Relaxed structures from a DFT study of an adlayer of CN on Mo/Si-terminated tetragonal MoSi2(110)

They can include metastable forms and reference structures, such as a clean host or a free molecule. Learned potentials proposed many of the starting structures, and made any amorphous part.

A slab (CMo28NSi56), relaxed in rev-vdW-DF2 with the first 42 atoms held:
86
Lattice="12.0174 0 0 -6.0044 10.4182 0 0 0 25" pbc="T T F"
Si 10.746 0.245 6
Mo 8.155 0.744 6
Si 5.564 1.243 6
Si 3.021 1.733 6
Mo 0.43 2.232 6
Si 9.857 2.732 6
Si 7.314 3.222 6
Mo 4.723 3.721 6
Si 2.132 4.22 6
Si -0.411 4.71 6
Mo -3.002 5.209 6
Si 6.424 5.708 6
Si 3.881 6.198 6
Mo 1.29 6.697 6
Si -1.301 7.197 6
Si -3.844 7.686 6
Mo 5.583 8.186 6
Si 2.992 8.685 6
Si 0.449 9.175 6
Mo -2.142 9.674 6
Si -4.733 10.173 6
Mo 0 0 8.274
Si 9.426 0.499 8.274
Si 6.884 0.989 8.274
Mo 4.293 1.488 8.274
Si 1.702 1.988 8.274
Si -0.841 2.477 8.274
Mo 8.585 2.977 8.274
Si 5.994 3.476 8.274
Si 3.451 3.966 8.274
Mo 0.86 4.465 8.274
Si -1.731 4.964 8.274
Si 7.744 5.454 8.274
Mo 5.153 5.953 8.274
Si 2.562 6.452 8.274
Si 0.019 6.942 8.274
Mo -2.572 7.441 8.274
Si 6.854 7.941 8.274
Si 4.312 8.431 8.274
Mo 1.721 8.93 8.274
Si -0.871 9.429 8.274
Si -3.413 9.919 8.274
Mo 8.151 0.744 10.518
Mo 0.427 2.22 10.53
Mo 4.722 3.72 10.517
Mo -3.003 5.208 10.517
Mo 1.29 6.697 10.517
Mo 5.585 8.197 10.53
Mo -2.139 9.673 10.518
Si 10.735 0.246 10.568
Si 5.564 1.244 10.572
Si 3.022 1.733 10.571
Si 9.856 2.731 10.571
Si 7.313 3.221 10.57
Si 2.132 4.22 10.566
Si -0.412 4.71 10.566
Si 6.424 5.707 10.566
Si 3.88 6.198 10.566
Si -1.301 7.196 10.57
Si -3.844 7.686 10.571
Si 2.99 8.684 10.571
Si 0.449 9.174 10.572
Si -4.723 10.171 10.568
Mo 4.291 1.491 12.725
Mo 8.586 2.975 12.723
Mo 0.858 4.462 12.715
Mo 5.153 5.955 12.715
Mo -2.575 7.441 12.723
Mo 1.72 8.926 12.725
Mo 12.016 -0.001 12.789
Si 9.394 0.499 12.821
Si 6.912 0.982 12.834
Si 1.681 2.006 12.829
Si -0.816 2.494 12.831
Si 5.971 3.474 12.822
Si 3.473 3.963 12.823
Si -1.754 4.964 12.824
Si 7.765 5.453 12.823
Si 2.539 6.454 12.823
Si 0.04 6.942 12.821
Si 6.827 7.924 12.831
Si 4.331 8.411 12.829
Si -0.901 9.434 12.834
Si -3.383 9.917 12.821
C 0 0.004 14.909
N 0.002 0.008 16.082

A slab (CMo28NSi56), relaxed in rev-vdW-DF2 with the first 42 atoms held:
86
Lattice="12.0174 0 0 -6.0044 10.4182 0 0 0 25" pbc="T T F"
Si 10.746 0.245 6
Mo 8.155 0.744 6
Si 5.564 1.243 6
Si 3.021 1.733 6
Mo 0.43 2.232 6
Si 9.857 2.732 6
Si 7.314 3.222 6
Mo 4.723 3.721 6
Si 2.132 4.22 6
Si -0.411 4.71 6
Mo -3.002 5.209 6
Si 6.424 5.708 6
Si 3.881 6.198 6
Mo 1.29 6.697 6
Si -1.301 7.197 6
Si -3.844 7.686 6
Mo 5.583 8.186 6
Si 2.992 8.685 6
Si 0.449 9.175 6
Mo -2.142 9.674 6
Si -4.733 10.173 6
Mo 0 0 8.274
Si 9.426 0.499 8.274
Si 6.884 0.989 8.274
Mo 4.293 1.488 8.274
Si 1.702 1.988 8.274
Si -0.841 2.477 8.274
Mo 8.585 2.977 8.274
Si 5.994 3.476 8.274
Si 3.451 3.966 8.274
Mo 0.86 4.465 8.274
Si -1.731 4.964 8.274
Si 7.744 5.454 8.274
Mo 5.153 5.953 8.274
Si 2.562 6.452 8.274
Si 0.019 6.942 8.274
Mo -2.572 7.441 8.274
Si 6.854 7.941 8.274
Si 4.312 8.431 8.274
Mo 1.721 8.93 8.274
Si -0.871 9.429 8.274
Si -3.413 9.919 8.274
Mo 8.157 0.743 10.529
Si 3.057 1.727 10.5
Mo 0.431 2.229 10.548
Si 9.822 2.74 10.498
Mo 4.727 3.726 10.524
Mo -3.001 5.213 10.515
Mo 1.29 6.688 10.532
Mo 5.583 8.188 10.513
Mo -2.144 9.676 10.521
Si 10.744 0.227 10.583
Si 5.575 1.242 10.578
Si 7.307 3.227 10.576
Si 2.143 4.23 10.575
Si -0.416 4.723 10.575
Si 6.427 5.713 10.567
Si 3.881 6.203 10.577
Si -1.297 7.199 10.574
Si -3.845 7.687 10.563
Si 2.993 8.68 10.569
Si 0.447 9.173 10.573
Si -4.736 10.158 10.583
Mo 4.285 1.502 12.711
Si 1.838 1.976 12.669
Si -0.971 2.515 12.661
Mo 8.601 2.987 12.71
Mo 5.166 5.974 12.716
Mo -2.578 7.447 12.709
Mo 1.72 8.924 12.714
Mo 0.003 0.027 12.792
Mo 0.852 4.412 12.79
Si 7.76 5.46 12.832
Si 6.836 7.969 12.814
Si 4.341 8.435 12.821
Si -0.891 9.437 12.845
Si 9.37 0.484 12.861
Si 6.919 0.989 12.862
Si 5.972 3.487 12.854
Si 3.525 3.995 12.864
Si -1.791 5.011 12.857
Si 2.527 6.457 12.864
Si 0.049 6.927 12.859
Si -3.356 9.893 12.857
C 0.558 2.881 14.13
N 0.318 1.625 14.219

A slab (CMo28NSi56), relaxed in rev-vdW-DF2 with the first 42 atoms held:
86
Lattice="12.0174 0 0 -6.0044 10.4182 0 0 0 25" pbc="T T F"
Si 10.746 0.245 6
Mo 8.155 0.744 6
Si 5.564 1.243 6
Si 3.021 1.733 6
Mo 0.43 2.232 6
Si 9.857 2.732 6
Si 7.314 3.222 6
Mo 4.723 3.721 6
Si 2.132 4.22 6
Si -0.411 4.71 6
Mo -3.002 5.209 6
Si 6.424 5.708 6
Si 3.881 6.198 6
Mo 1.29 6.697 6
Si -1.301 7.197 6
Si -3.844 7.686 6
Mo 5.583 8.186 6
Si 2.992 8.685 6
Si 0.449 9.175 6
Mo -2.142 9.674 6
Si -4.733 10.173 6
Mo 0 0 8.274
Si 9.426 0.499 8.274
Si 6.884 0.989 8.274
Mo 4.293 1.488 8.274
Si 1.702 1.988 8.274
Si -0.841 2.477 8.274
Mo 8.585 2.977 8.274
Si 5.994 3.476 8.274
Si 3.451 3.966 8.274
Mo 0.86 4.465 8.274
Si -1.731 4.964 8.274
Si 7.744 5.454 8.274
Mo 5.153 5.953 8.274
Si 2.562 6.452 8.274
Si 0.019 6.942 8.274
Mo -2.572 7.441 8.274
Si 6.854 7.941 8.274
Si 4.312 8.431 8.274
Mo 1.721 8.93 8.274
Si -0.871 9.429 8.274
Si -3.413 9.919 8.274
Mo 8.157 0.743 10.521
Mo 0.432 2.227 10.51
Mo 4.729 3.717 10.504
Mo -3 5.208 10.527
Mo 1.291 6.704 10.546
Mo 5.583 8.182 10.519
Mo -2.147 9.679 10.506
Si 10.745 0.245 10.568
Si 5.57 1.242 10.562
Si 3.02 1.735 10.563
Si 9.862 2.733 10.562
Si 7.316 3.224 10.561
Si 2.131 4.212 10.556
Si -0.41 4.715 10.583
Si 6.428 5.706 10.57
Si 3.886 6.197 10.552
Si -1.302 7.202 10.568
Si -3.849 7.685 10.565
Si 2.993 8.688 10.589
Si 0.455 9.17 10.597
Si -4.734 10.17 10.566
Mo 4.298 1.488 12.71
Mo 8.586 2.977 12.709
Mo 0.872 4.438 12.715
Mo 5.141 5.937 12.718
Mo -2.579 7.453 12.708
Mo -6.002 10.415 12.718
Si 9.401 0.515 12.831
Si 6.908 1.007 12.82
Si 1.684 1.973 12.813
Si -0.821 2.459 12.814
Si 5.986 3.478 12.808
Si 3.478 3.933 12.799
Si 7.765 5.455 12.836
Si 2.585 6.338 12.77
Si 6.821 7.935 12.846
Si 4.337 8.444 12.819
Mo 1.729 8.975 12.81
Si -0.95 9.429 12.776
Si -3.408 9.918 12.818
Si -1.76 4.956 12.868
Si -0.05 6.83 13.027
C 0.704 7.72 14.489
N 1.394 8.533 15.052

A slab (CMo28NSi56), relaxed in rev-vdW-DF2 with the first 42 atoms held:
86
Lattice="12.0174 0 0 -6.0044 10.4182 0 0 0 25" pbc="T T F"
Si 10.746 0.245 6
Mo 8.155 0.744 6
Si 5.564 1.243 6
Si 3.021 1.733 6
Mo 0.43 2.232 6
Si 9.857 2.732 6
Si 7.314 3.222 6
Mo 4.723 3.721 6
Si 2.132 4.22 6
Si -0.411 4.71 6
Mo -3.002 5.209 6
Si 6.424 5.708 6
Si 3.881 6.198 6
Mo 1.29 6.697 6
Si -1.301 7.197 6
Si -3.844 7.686 6
Mo 5.583 8.186 6
Si 2.992 8.685 6
Si 0.449 9.175 6
Mo -2.142 9.674 6
Si -4.733 10.173 6
Mo 0 0 8.274
Si 9.426 0.499 8.274
Si 6.884 0.989 8.274
Mo 4.293 1.488 8.274
Si 1.702 1.988 8.274
Si -0.841 2.477 8.274
Mo 8.585 2.977 8.274
Si 5.994 3.476 8.274
Si 3.451 3.966 8.274
Mo 0.86 4.465 8.274
Si -1.731 4.964 8.274
Si 7.744 5.454 8.274
Mo 5.153 5.953 8.274
Si 2.562 6.452 8.274
Si 0.019 6.942 8.274
Mo -2.572 7.441 8.274
Si 6.854 7.941 8.274
Si 4.312 8.431 8.274
Mo 1.721 8.93 8.274
Si -0.871 9.429 8.274
Si -3.413 9.919 8.274
Mo 8.148 0.743 10.511
Mo 0.427 2.239 10.53
Mo 4.728 3.72 10.511
Mo 9.012 5.209 10.517
Mo 1.288 6.7 10.521
Mo 5.583 8.188 10.514
Mo -2.142 9.67 10.52
Si 10.747 0.245 10.563
Si 5.565 1.239 10.56
Si 3.018 1.739 10.577
Si 9.855 2.732 10.559
Si 7.31 3.22 10.564
Si 2.125 4.216 10.587
Si -0.419 4.713 10.561
Si 6.424 5.71 10.566
Si 3.88 6.197 10.569
Si -1.3 7.194 10.576
Si -3.844 7.687 10.569
Si 2.996 8.687 10.568
Si 0.447 9.174 10.565
Si -4.732 10.187 10.577
Mo 12.011 -0.001 12.722
Mo 4.299 1.488 12.71
Mo 8.583 2.969 12.712
Mo 5.158 5.951 12.72
Mo -2.573 7.433 12.731
Mo 1.721 8.935 12.716
Si 9.399 0.497 12.807
Si 6.902 0.993 12.826
Si -0.857 2.45 12.787
Si 5.977 3.482 12.822
Si 3.483 3.946 12.791
Mo 0.876 4.498 12.783
Si -1.757 4.952 12.838
Si 7.782 5.44 12.823
Si 2.549 6.465 12.831
Si 0.051 6.936 12.836
Si 6.819 7.939 12.816
Si 4.337 8.421 12.821
Si -0.882 9.431 12.815
Si -3.384 9.889 12.829
Si 1.767 1.836 13.135
C 1.208 3.377 14.473
N 1.588 2.349 15.018

A slab (C3Mo28N3Si56), relaxed in rev-vdW-DF2 with the first 42 atoms held:
90
Lattice="12.0174 0 0 -6.0044 10.4182 0 0 0 25" pbc="T T F"
Si 10.746 0.245 6
Mo 8.155 0.744 6
Si 5.564 1.243 6
Si 3.021 1.733 6
Mo 0.43 2.232 6
Si 9.857 2.732 6
Si 7.314 3.222 6
Mo 4.723 3.721 6
Si 2.132 4.22 6
Si -0.411 4.71 6
Mo -3.002 5.209 6
Si 6.424 5.708 6
Si 3.881 6.198 6
Mo 1.29 6.697 6
Si -1.301 7.197 6
Si -3.844 7.686 6
Mo 5.583 8.186 6
Si 2.992 8.685 6
Si 0.449 9.175 6
Mo -2.142 9.674 6
Si -4.733 10.173 6
Mo 0 0 8.274
Si 9.426 0.499 8.274
Si 6.884 0.989 8.274
Mo 4.293 1.488 8.274
Si 1.702 1.988 8.274
Si -0.841 2.477 8.274
Mo 8.585 2.977 8.274
Si 5.994 3.476 8.274
Si 3.451 3.966 8.274
Mo 0.86 4.465 8.274
Si -1.731 4.964 8.274
Si 7.744 5.454 8.274
Mo 5.153 5.953 8.274
Si 2.562 6.452 8.274
Si 0.019 6.942 8.274
Mo -2.572 7.441 8.274
Si 6.854 7.941 8.274
Si 4.312 8.431 8.274
Mo 1.721 8.93 8.274
Si -0.871 9.429 8.274
Si -3.413 9.919 8.274
Mo 8.158 0.743 10.515
Mo 0.429 2.246 10.528
Mo 4.726 3.72 10.531
Mo -3.002 5.208 10.517
Mo 1.286 6.686 10.526
Mo 5.58 8.172 10.53
Mo -2.141 9.686 10.527
Si 10.745 0.243 10.565
Si 5.573 1.244 10.568
Si 3.009 1.738 10.565
Si 9.855 2.732 10.575
Si 7.317 3.22 10.573
Si 2.14 4.218 10.565
Si -0.42 4.711 10.573
Si 6.434 5.704 10.568
Si 3.872 6.197 10.567
Si -1.302 7.198 10.569
Si -3.843 7.687 10.57
Si 2.992 8.683 10.571
Si 0.449 9.175 10.568
Si -4.734 10.173 10.565
Mo 8.584 2.975 12.73
Mo -2.568 7.448 12.721
Mo 1.717 8.925 12.72
Mo 6.013 10.416 12.714
Si 9.401 0.5 12.833
Si 6.912 0.988 12.819
Mo 4.296 1.496 12.783
Si 1.671 1.972 12.829
Si -0.82 2.459 12.835
Si 5.974 3.477 12.836
Si 3.471 3.965 12.834
Mo 0.859 4.464 12.793
Si -1.766 4.966 12.833
Si 7.778 5.452 12.83
Mo 5.151 5.946 12.785
Si 2.54 6.469 12.829
Si 0.043 6.955 12.834
Si 6.836 7.959 12.829
Si 4.336 8.447 12.831
Si -0.893 9.412 12.827
Si -3.395 9.9 12.832
C 4.375 1.389 14.885
C 0.736 4.496 14.895
C 5.193 6.017 14.89
N 4.459 1.279 16.05
N 0.588 4.525 16.059
N 5.257 6.096 16.059

A slab (C3Mo28N3Si56), relaxed in rev-vdW-DF2 with the first 42 atoms held:
90
Lattice="12.0174 0 0 -6.0044 10.4182 0 0 0 25" pbc="T T F"
Si 10.746 0.245 6
Mo 8.155 0.744 6
Si 5.564 1.243 6
Si 3.021 1.733 6
Mo 0.43 2.232 6
Si 9.857 2.732 6
Si 7.314 3.222 6
Mo 4.723 3.721 6
Si 2.132 4.22 6
Si -0.411 4.71 6
Mo -3.002 5.209 6
Si 6.424 5.708 6
Si 3.881 6.198 6
Mo 1.29 6.697 6
Si -1.301 7.197 6
Si -3.844 7.686 6
Mo 5.583 8.186 6
Si 2.992 8.685 6
Si 0.449 9.175 6
Mo -2.142 9.674 6
Si -4.733 10.173 6
Mo 0 0 8.274
Si 9.426 0.499 8.274
Si 6.884 0.989 8.274
Mo 4.293 1.488 8.274
Si 1.702 1.988 8.274
Si -0.841 2.477 8.274
Mo 8.585 2.977 8.274
Si 5.994 3.476 8.274
Si 3.451 3.966 8.274
Mo 0.86 4.465 8.274
Si -1.731 4.964 8.274
Si 7.744 5.454 8.274
Mo 5.153 5.953 8.274
Si 2.562 6.452 8.274
Si 0.019 6.942 8.274
Mo -2.572 7.441 8.274
Si 6.854 7.941 8.274
Si 4.312 8.431 8.274
Mo 1.721 8.93 8.274
Si -0.871 9.429 8.274
Si -3.413 9.919 8.274
Mo 8.158 0.743 10.521
Mo 0.434 2.24 10.524
Mo 4.731 3.716 10.508
Mo -3.003 5.222 10.532
Si 3.894 6.195 10.543
Mo 1.292 6.696 10.546
Mo 5.579 8.184 10.518
Mo -2.147 9.665 10.514
Si 10.745 0.248 10.565
Si 5.569 1.239 10.56
Si 3.021 1.731 10.564
Si 9.861 2.735 10.565
Si 7.316 3.223 10.563
Si 2.144 4.21 10.559
Si -0.422 4.723 10.576
Si 6.426 5.707 10.574
Si -1.291 7.2 10.57
Si -3.861 7.688 10.564
Si 2.994 8.691 10.589
Si 0.462 9.167 10.594
Si -4.733 10.172 10.563
Mo 4.299 1.473 12.71
Mo 8.589 2.984 12.714
Mo 5.139 5.935 12.723
Si 2.594 6.368 12.73
Mo -6.001 10.416 12.713
Si 9.406 0.513 12.822
Si 6.904 1.006 12.816
Si 1.679 1.964 12.829
Si -0.817 2.446 12.831
Si 5.978 3.477 12.821
Si 3.486 3.925 12.811
Mo 0.874 4.444 12.769
Si -1.765 4.942 12.841
Si 7.757 5.436 12.841
Mo -2.589 7.451 12.767
Si 6.812 7.932 12.847
Si 4.344 8.437 12.832
Mo 1.73 8.969 12.811
Si -0.931 9.43 12.768
Si -3.406 9.937 12.82
Si -0.063 6.851 13.069
C 0.718 7.708 14.551
C 1.01 4.471 14.874
C -2.666 7.509 14.877
N 1.433 8.524 15.057
N 1.124 4.476 16.042
N -2.754 7.564 16.046

A slab (C3Mo28N3Si56), relaxed in rev-vdW-DF2 with the first 42 atoms held:
90
Lattice="12.0174 0 0 -6.0044 10.4182 0 0 0 25" pbc="T T F"
Si 10.746 0.245 6
Mo 8.155 0.744 6
Si 5.564 1.243 6
Si 3.021 1.733 6
Mo 0.43 2.232 6
Si 9.857 2.732 6
Si 7.314 3.222 6
Mo 4.723 3.721 6
Si 2.132 4.22 6
Si -0.411 4.71 6
Mo -3.002 5.209 6
Si 6.424 5.708 6
Si 3.881 6.198 6
Mo 1.29 6.697 6
Si -1.301 7.197 6
Si -3.844 7.686 6
Mo 5.583 8.186 6
Si 2.992 8.685 6
Si 0.449 9.175 6
Mo -2.142 9.674 6
Si -4.733 10.173 6
Mo 0 0 8.274
Si 9.426 0.499 8.274
Si 6.884 0.989 8.274
Mo 4.293 1.488 8.274
Si 1.702 1.988 8.274
Si -0.841 2.477 8.274
Mo 8.585 2.977 8.274
Si 5.994 3.476 8.274
Si 3.451 3.966 8.274
Mo 0.86 4.465 8.274
Si -1.731 4.964 8.274
Si 7.744 5.454 8.274
Mo 5.153 5.953 8.274
Si 2.562 6.452 8.274
Si 0.019 6.942 8.274
Mo -2.572 7.441 8.274
Si 6.854 7.941 8.274
Si 4.312 8.431 8.274
Mo 1.721 8.93 8.274
Si -0.871 9.429 8.274
Si -3.413 9.919 8.274
Mo 8.155 0.749 10.516
Mo 0.433 2.234 10.544
Si 9.845 2.735 10.542
Mo 4.728 3.731 10.533
Mo -3.006 5.214 10.507
Mo 1.284 6.691 10.525
Mo 5.577 8.176 10.528
Mo -2.139 9.672 10.505
Si 10.742 0.24 10.581
Si 5.57 1.245 10.562
Si 3.024 1.728 10.569
Si 7.312 3.225 10.572
Si 2.144 4.208 10.58
Si -0.421 4.719 10.56
Si 6.429 5.707 10.569
Si 3.865 6.199 10.563
Si -1.3 7.199 10.57
Si -3.848 7.69 10.565
Si 2.993 8.684 10.567
Si 0.449 9.177 10.562
Si -4.74 10.179 10.59
Mo 4.304 1.484 12.707
Si -0.88 2.562 12.726
Mo 8.596 2.993 12.72
Mo -2.577 7.452 12.719
Mo 1.719 8.936 12.712
Si 9.402 0.489 12.821
Si 6.918 1.002 12.841
Si 5.974 3.465 12.841
Mo 0.852 4.483 12.773
Si -1.764 5.007 12.817
Si 7.772 5.457 12.819
Mo 5.155 5.956 12.782
Si 2.537 6.49 12.828
Si 0.048 6.965 12.839
Si 6.838 7.946 12.828
Si 4.342 8.442 12.843
Si -0.873 9.43 12.814
Si -3.345 9.93 12.768
Mo 6.005 10.387 12.791
Si 3.491 3.96 12.855
Si 1.78 2.08 13.058
C 1.019 1.202 14.528
C 0.747 4.424 14.878
C 5.327 5.985 14.885
N 0.298 0.394 15.045
N 0.659 4.381 16.048
N 5.477 5.987 16.049

A slab (C7Mo28N7Si56), relaxed in rev-vdW-DF2 with the first 42 atoms held:
98
Lattice="12.0174 0 0 -6.0044 10.4182 0 0 0 25" pbc="T T F"
Si 10.746 0.245 6
Mo 8.155 0.744 6
Si 5.564 1.243 6
Si 3.021 1.733 6
Mo 0.43 2.232 6
Si 9.857 2.732 6
Si 7.314 3.222 6
Mo 4.723 3.721 6
Si 2.132 4.22 6
Si -0.411 4.71 6
Mo -3.002 5.209 6
Si 6.424 5.708 6
Si 3.881 6.198 6
Mo 1.29 6.697 6
Si -1.301 7.197 6
Si -3.844 7.686 6
Mo 5.583 8.186 6
Si 2.992 8.685 6
Si 0.449 9.175 6
Mo -2.142 9.674 6
Si -4.733 10.173 6
Mo 0 0 8.274
Si 9.426 0.499 8.274
Si 6.884 0.989 8.274
Mo 4.293 1.488 8.274
Si 1.702 1.988 8.274
Si -0.841 2.477 8.274
Mo 8.585 2.977 8.274
Si 5.994 3.476 8.274
Si 3.451 3.966 8.274
Mo 0.86 4.465 8.274
Si -1.731 4.964 8.274
Si 7.744 5.454 8.274
Mo 5.153 5.953 8.274
Si 2.562 6.452 8.274
Si 0.019 6.942 8.274
Mo -2.572 7.441 8.274
Si 6.854 7.941 8.274
Si 4.312 8.431 8.274
Mo 1.721 8.93 8.274
Si -0.871 9.429 8.274
Si -3.413 9.919 8.274
Si 10.725 0.253 10.55
Mo 8.154 0.747 10.512
Mo 0.431 2.226 10.516
Mo 4.722 3.727 10.533
Mo 9.008 5.207 10.517
Si 6.435 5.702 10.533
Mo 1.292 6.7 10.542
Mo 5.579 8.186 10.504
Mo -2.137 9.676 10.526
Si 5.575 1.253 10.565
Si 3.006 1.728 10.572
Si 9.847 2.744 10.587
Si 7.311 3.217 10.588
Si 2.146 4.224 10.572
Si -0.428 4.698 10.572
Si 3.869 6.204 10.571
Si -1.311 7.184 10.553
Si -3.827 7.7 10.579
Si 2.975 8.681 10.586
Si 0.456 9.179 10.55
Si -4.716 10.168 10.563
Si 7.752 5.54 12.742
Si -0.041 6.889 12.716
Si -0.819 9.508 12.715
Mo 5.997 10.408 12.746
Si 9.408 0.501 12.837
Mo 4.304 1.507 12.772
Si 1.682 2.005 12.841
Si -0.797 2.477 12.771
Mo 8.582 2.947 12.794
Si 5.979 3.472 12.843
Mo 0.842 4.445 12.766
Mo 5.179 5.979 12.762
Mo -2.564 7.432 12.785
Si 6.814 7.986 12.751
Si 4.336 8.429 12.751
Mo 1.714 8.973 12.799
Si 6.931 1.007 12.857
Si 3.494 3.954 12.864
Si 2.606 6.331 13.08
Si -3.44 10.021 13.106
Si -1.714 5.022 13.151
C 9.541 4.136 14.622
C 2.211 7.43 14.555
C -3.081 8.905 14.574
C 11.942 0.079 14.843
C 4.455 1.268 14.854
C 0.767 4.656 14.855
C 5.213 6.104 14.856
N -2.776 7.845 15.044
N 1.852 8.474 15.019
N 8.796 3.31 15.065
N 11.886 0.133 16.015
N 4.586 1.088 16.007
N 0.7 4.811 16.018
N 5.242 6.178 16.028

A slab (C7Mo28N7Si56), relaxed in rev-vdW-DF2 with the first 42 atoms held:
98
Lattice="12.0174 0 0 -6.0044 10.4182 0 0 0 25" pbc="T T F"
Si 10.746 0.245 6
Mo 8.155 0.744 6
Si 5.564 1.243 6
Si 3.021 1.733 6
Mo 0.43 2.232 6
Si 9.857 2.732 6
Si 7.314 3.222 6
Mo 4.723 3.721 6
Si 2.132 4.22 6
Si -0.411 4.71 6
Mo -3.002 5.209 6
Si 6.424 5.708 6
Si 3.881 6.198 6
Mo 1.29 6.697 6
Si -1.301 7.197 6
Si -3.844 7.686 6
Mo 5.583 8.186 6
Si 2.992 8.685 6
Si 0.449 9.175 6
Mo -2.142 9.674 6
Si -4.733 10.173 6
Mo 0 0 8.274
Si 9.426 0.499 8.274
Si 6.884 0.989 8.274
Mo 4.293 1.488 8.274
Si 1.702 1.988 8.274
Si -0.841 2.477 8.274
Mo 8.585 2.977 8.274
Si 5.994 3.476 8.274
Si 3.451 3.966 8.274
Mo 0.86 4.465 8.274
Si -1.731 4.964 8.274
Si 7.744 5.454 8.274
Mo 5.153 5.953 8.274
Si 2.562 6.452 8.274
Si 0.019 6.942 8.274
Mo -2.572 7.441 8.274
Si 6.854 7.941 8.274
Si 4.312 8.431 8.274
Mo 1.721 8.93 8.274
Si -0.871 9.429 8.274
Si -3.413 9.919 8.274
Mo 8.161 0.738 10.496
Mo 0.44 2.235 10.521
Mo 4.727 3.71 10.515
Mo -2.985 5.2 10.496
Mo 1.289 6.703 10.52
Si -3.864 7.657 10.549
Mo 5.582 8.19 10.523
Mo -2.151 9.666 10.512
Si 10.758 0.237 10.595
Si 5.573 1.236 10.56
Si 3.009 1.749 10.577
Si 9.881 2.72 10.558
Si 7.347 3.225 10.556
Si 2.153 4.221 10.557
Si -0.423 4.721 10.553
Si 6.446 5.694 10.603
Si 3.913 6.203 10.551
Si -1.297 7.197 10.575
Si 2.997 8.692 10.596
Si 0.445 9.163 10.577
Si -4.728 10.177 10.578
Si 6.07 3.501 12.684
Mo 0.84 4.473 12.736
Si 2.569 6.351 12.666
Si 6.818 7.901 12.739
Mo 0.011 0.032 12.805
Si 9.358 0.474 12.771
Si 6.872 0.983 12.816
Mo 4.314 1.475 12.771
Mo 8.589 2.897 12.77
Si -1.782 4.948 12.759
Mo 5.146 5.95 12.761
Mo -2.601 7.433 12.77
Mo 1.7 8.957 12.776
Si -0.931 9.408 12.776
Si -3.384 9.936 12.824
Si 1.641 1.99 12.853
Si -0.812 2.484 12.866
Si 3.366 3.878 13.101
Si -0.086 6.875 13.086
Si 4.238 8.381 13.123
Si 7.637 5.645 13.399
C 8.238 3.922 14.548
C 4.081 4.768 14.592
C 0.744 7.698 14.56
C 5.005 9.271 14.598
C 4.672 1.73 14.825
C 0.711 4.55 14.835
C -2.489 7.549 14.865
N 1.542 8.456 15.032
N 7.824 4.91 15.115
N 4.74 5.642 15.069
N 5.706 10.122 15.068
N 4.953 1.894 15.954
N 0.6 4.607 16.002
N -2.41 7.677 16.03

A slab (C7Mo28N7Si56), relaxed in rev-vdW-DF2 with the first 42 atoms held:
98
Lattice="12.0174 0 0 -6.0044 10.4182 0 0 0 25" pbc="T T F"
Si 10.746 0.245 6
Mo 8.155 0.744 6
Si 5.564 1.243 6
Si 3.021 1.733 6
Mo 0.43 2.232 6
Si 9.857 2.732 6
Si 7.314 3.222 6
Mo 4.723 3.721 6
Si 2.132 4.22 6
Si -0.411 4.71 6
Mo -3.002 5.209 6
Si 6.424 5.708 6
Si 3.881 6.198 6
Mo 1.29 6.697 6
Si -1.301 7.197 6
Si -3.844 7.686 6
Mo 5.583 8.186 6
Si 2.992 8.685 6
Si 0.449 9.175 6
Mo -2.142 9.674 6
Si -4.733 10.173 6
Mo 0 0 8.274
Si 9.426 0.499 8.274
Si 6.884 0.989 8.274
Mo 4.293 1.488 8.274
Si 1.702 1.988 8.274
Si -0.841 2.477 8.274
Mo 8.585 2.977 8.274
Si 5.994 3.476 8.274
Si 3.451 3.966 8.274
Mo 0.86 4.465 8.274
Si -1.731 4.964 8.274
Si 7.744 5.454 8.274
Mo 5.153 5.953 8.274
Si 2.562 6.452 8.274
Si 0.019 6.942 8.274
Mo -2.572 7.441 8.274
Si 6.854 7.941 8.274
Si 4.312 8.431 8.274
Mo 1.721 8.93 8.274
Si -0.871 9.429 8.274
Si -3.413 9.919 8.274
Mo 8.156 0.741 10.517
Si 3.022 1.752 10.536
Mo 0.425 2.235 10.531
Si 7.309 3.224 10.526
Mo 4.73 3.722 10.514
Mo 9.013 5.197 10.529
Mo 1.293 6.702 10.508
Mo 5.592 8.188 10.518
Mo -2.144 9.68 10.533
Si 10.761 0.251 10.589
Si 5.57 1.227 10.574
Si 9.865 2.723 10.574
Si 2.149 4.232 10.566
Si -0.431 4.706 10.569
Si 6.432 5.715 10.583
Si 3.897 6.188 10.583
Si -1.311 7.203 10.585
Si -3.846 7.68 10.586
Si 3.017 8.682 10.553
Si 0.432 9.172 10.565
Si -4.74 10.171 10.552
Si 1.74 2.058 12.711
Si 6.009 3.416 12.716
Mo 1.737 8.93 12.749
Si -3.445 9.962 12.726
Si 9.391 0.516 12.763
Si 6.909 0.98 12.837
Mo 4.284 1.508 12.768
Mo 8.562 2.956 12.768
Mo 0.873 4.494 12.759
Si 7.776 5.481 12.849
Mo 5.167 5.986 12.784
Si 2.537 6.453 12.762
Si 0.069 6.953 12.771
Mo -2.572 7.409 12.788
Si 4.342 8.432 12.846
Mo 6.02 10.402 12.805
Si -1.765 4.989 12.86
Si 6.825 7.946 12.853
Si -0.883 2.6 13.082
Si 3.413 3.939 13.131
Si -0.808 9.511 13.086
C -0.486 1.519 14.571
C 4.2 4.784 14.615
C -1.578 8.666 14.578
C 1.774 8.822 14.845
C 4.372 1.534 14.862
C 8.601 2.984 14.864
C 0.901 4.377 14.855
N -0.127 0.474 15.031
N 4.953 5.598 15.063
N -2.31 7.851 15.055
N 4.409 1.535 16.036
N 8.636 3.013 16.038
N 0.916 4.293 16.027
N 1.811 8.746 16.016
